Relaxed structures: R-3m RbPrSe2(0001) on R-3m RbLaO2(0001)

6 cells of RbPrSe2(0001) on 8 of RbLaO2(0001), with [1-100] along [1-210]; the film is strained by −1.8% and −1.8% in the plane and +1.6% along its normal. The learned potential PET-MAD placed the film on the substrate, for up to three pairs of terminations. DFT then relaxed up to 6 Å on each side of the interface, with the rest of the substrate held and the rest of the film rigid, and the same atoms of each slab alone.

The interface (24 La, 48 O, 18 Pr, 42 Rb and 36 Se atoms), relaxed in r2SCAN+rVV10:
168
Lattice="-7.4447 0 0 0 -12.8946 0 0 0 57.6" pbc="T T F"
Rb -5.779 -9.785 7.143
Rb -0.196 -6.561 7.143
Rb -2.057 -3.338 7.143
Rb -3.918 -0.114 7.143
O -3.84 -10.812 8.911
O -5.701 -7.588 8.911
O -0.117 -4.365 8.911
O -1.978 -1.141 8.911
O -7.392 -10.715 9.103
O -1.809 -7.491 9.103
O -3.67 -4.267 9.103
O -5.531 -1.044 9.103
La -1.863 -11.818 10.037
La -3.725 -8.594 10.037
La -5.586 -5.37 10.037
La -0.002 -2.147 10.037
La -5.603 -11.828 10.27
La -0.02 -8.604 10.27
La -1.881 -5.38 10.27
La -3.742 -2.157 10.27
O -1.928 -9.711 11.329
O -3.789 -6.487 11.329
O -5.65 -3.263 11.329
O -0.067 -0.04 11.329
O -3.683 -12.87 11.412
O -5.544 -9.647 11.412
O -7.405 -6.423 11.412
O -1.821 -3.199 11.412
Rb -3.722 -10.745 13.383
Rb 0 -10.745 13.383
Rb -5.583 -7.522 13.383
Rb -1.861 -7.522 13.383
Rb -3.722 -4.298 13.383
Rb 0 -4.298 13.383
Rb -5.583 -1.075 13.383
Rb -1.861 -1.075 13.383
O -5.583 -11.82 15.437
O -1.861 -11.82 15.437
O -3.722 -8.596 15.437
O 0 -8.596 15.437
O -5.583 -5.373 15.437
O -1.861 -5.373 15.437
O -3.722 -2.149 15.437
O 0 -2.149 15.437
La -5.583 -9.671 16.628
La -1.861 -9.671 16.628
La -3.722 -6.447 16.628
La 0 -6.447 16.628
La -5.583 -3.224 16.628
La -1.861 -3.224 16.628
La -3.722 0 16.628
La 0 0 16.628
O -3.722 -10.745 17.82
O 0 -10.745 17.82
O -5.583 -7.522 17.82
O -1.861 -7.522 17.82
O -3.722 -4.298 17.82
O 0 -4.298 17.82
O -5.583 -1.075 17.82
O -1.861 -1.075 17.82
Rb -5.583 -11.82 19.873
Rb -1.861 -11.82 19.873
Rb -3.722 -8.596 19.873
Rb 0 -8.596 19.873
Rb -5.583 -5.373 19.873
Rb -1.861 -5.373 19.873
Rb -3.722 -2.149 19.873
Rb 0 -2.149 19.873
O -7.435 -12.888 21.892
O -3.724 -12.877 21.897
O -5.574 -9.66 21.918
O -1.855 -9.651 21.916
O -1.866 -3.253 21.945
O -7.437 -6.445 21.958
O -3.704 -6.446 21.966
O -5.578 -3.251 21.952
La -3.705 -10.771 23.086
La -7.43 -10.737 23.059
La -5.563 -7.516 23.142
La -1.869 -7.511 23.133
La -7.433 -4.302 23.148
La -5.59 -1.079 23.112
La -1.865 -1.079 23.102
La -3.711 -4.279 23.178
O -3.698 -2.147 24.221
O -5.608 -11.831 24.335
O -1.861 -11.78 24.283
O -3.673 -8.625 24.294
O -5.654 -5.421 24.343
O -0.006 -2.041 24.293
O -7.409 -8.659 24.359
O -1.821 -5.375 24.395
Rb -0.185 -12.65 26.224
Rb -5.191 -9.787 26.219
Rb -1.845 -9.667 26.307
Rb -0.159 -6.74 26.302
Rb -3.959 -5.383 26.527
Rb -4.12 -0.875 26.538
Rb -0.526 -3.323 26.594
Se -2.909 -11.743 28.901
Se -2.895 -7.493 28.897
Se -2.913 -3.158 28.944
Se -6.738 -9.613 28.971
Se -6.575 -5.281 29.001
Se -6.6 -1.083 28.988
Pr -5.403 -11.762 30.566
Pr -1.701 -9.617 30.633
Pr -5.388 -7.483 30.567
Pr -1.659 -5.329 30.588
Pr -1.667 -1.013 30.585
Pr -5.362 -3.173 30.658
Se -0.425 -11.773 32.253
Se -4.182 -9.626 32.259
Se -0.421 -7.464 32.254
Se -4.126 -5.353 32.264
Se -0.439 -3.17 32.26
Se -4.135 -0.989 32.264
Rb -2.909 -11.768 34.605
Rb -6.631 -9.619 34.605
Rb -2.909 -7.47 34.605
Rb -6.631 -5.321 34.605
Rb -2.909 -3.172 34.605
Rb -6.631 -1.023 34.605
Se -5.389 -11.77 36.969
Se -1.667 -9.621 36.969
Se -5.389 -7.472 36.969
Se -1.667 -5.323 36.969
Se -5.389 -3.174 36.969
Se -1.667 -1.025 36.969
Pr -0.426 -11.769 38.629
Pr -4.149 -9.62 38.629
Pr -0.426 -7.471 38.629
Pr -4.149 -5.322 38.629
Pr -0.426 -3.172 38.629
Pr -4.149 -1.023 38.629
Se -2.909 -11.768 40.292
Se -6.631 -9.619 40.292
Se -2.909 -7.47 40.292
Se -6.631 -5.321 40.292
Se -2.909 -3.171 40.292
Se -6.631 -1.022 40.292
Rb -5.39 -11.768 42.653
Rb -1.668 -9.619 42.653
Rb -5.39 -7.47 42.653
Rb -1.668 -5.321 42.653
Rb -5.39 -3.172 42.653
Rb -1.668 -1.023 42.653
Se -0.426 -11.77 45.017
Se -4.149 -9.621 45.017
Se -0.426 -7.472 45.017
Se -4.149 -5.323 45.017
Se -0.426 -3.174 45.017
Se -4.149 -1.025 45.017
Pr -2.923 -11.77 46.703
Pr -6.61 -9.62 46.684
Pr -2.923 -7.471 46.703
Pr -6.61 -5.321 46.684
Pr -2.923 -3.173 46.703
Pr -6.61 -1.023 46.684
Se -5.382 -11.767 48.351
Se -1.669 -9.617 48.376
Se -5.382 -7.469 48.351
Se -1.669 -5.319 48.376
Se -5.382 -3.171 48.351
Se -1.669 -1.021 48.376
Rb -0.397 -11.767 50.428
Rb -0.397 -7.469 50.428
Rb -0.397 -3.171 50.428

The strained slab of R-3m RbPrSe2(0001) alone (18 Pr, 18 Rb and 36 Se atoms), relaxed in r2SCAN+rVV10:
72
Lattice="-7.4447 0 0 0 -12.8946 0 0 0 38.4" pbc="T T F"
Rb -0.425 -11.784 7.49
Rb -4.166 -9.345 7.489
Rb -0.433 -3.412 7.466
Se -2.931 -11.729 9.455
Se -6.636 -9.616 9.503
Se -2.892 -3.17 9.512
Se -6.626 -1.051 9.458
Se -2.868 -7.439 9.571
Se -6.593 -5.373 9.551
Pr -5.354 -3.201 11.132
Pr -5.388 -11.786 11.169
Pr -1.665 -9.592 11.198
Pr -5.361 -7.449 11.194
Pr -1.638 -5.311 11.175
Pr -1.674 -1.043 11.152
Se -0.415 -11.777 12.807
Se -4.146 -9.651 12.829
Se -0.405 -7.477 12.85
Se -4.13 -5.313 12.845
Se -0.397 -3.142 12.821
Se -4.141 -1.021 12.803
Rb -2.891 -11.771 15.185
Rb -6.614 -9.622 15.185
Rb -2.891 -7.473 15.185
Rb -6.614 -5.324 15.185
Rb -2.891 -3.175 15.185
Rb -6.614 -1.026 15.185
Se -5.372 -11.773 17.548
Se -1.65 -9.624 17.548
Se -5.372 -7.475 17.548
Se -1.65 -5.326 17.548
Se -5.372 -3.176 17.548
Se -1.65 -1.027 17.548
Pr -0.409 -11.772 19.208
Pr -4.131 -9.623 19.208
Pr -0.409 -7.473 19.208
Pr -4.131 -5.324 19.208
Pr -0.409 -3.175 19.208
Pr -4.131 -1.026 19.208
Se -2.892 -11.771 20.871
Se -6.614 -9.621 20.871
Se -2.892 -7.472 20.871
Se -6.614 -5.323 20.871
Se -2.892 -3.174 20.871
Se -6.614 -1.025 20.871
Rb -5.373 -11.771 23.233
Rb -1.651 -9.622 23.233
Rb -5.373 -7.473 23.233
Rb -1.651 -5.324 23.233
Rb -5.373 -3.175 23.233
Rb -1.651 -1.026 23.233
Se -0.409 -11.773 25.596
Se -4.131 -9.624 25.596
Se -0.409 -7.475 25.596
Se -4.131 -5.326 25.596
Se -0.409 -3.176 25.596
Se -4.131 -1.027 25.596
Pr -2.905 -11.772 27.282
Pr -6.592 -9.622 27.263
Pr -2.905 -7.474 27.282
Pr -6.592 -5.324 27.263
Pr -2.905 -3.176 27.282
Pr -6.592 -1.026 27.263
Se -5.364 -11.77 28.931
Se -5.364 -7.471 28.931
Se -5.364 -3.173 28.931
Se -1.652 -9.62 28.956
Se -1.652 -5.322 28.956
Se -1.652 -1.024 28.956
Rb -0.379 -11.77 31.008
Rb -0.379 -7.472 31.008
Rb -0.379 -3.173 31.008
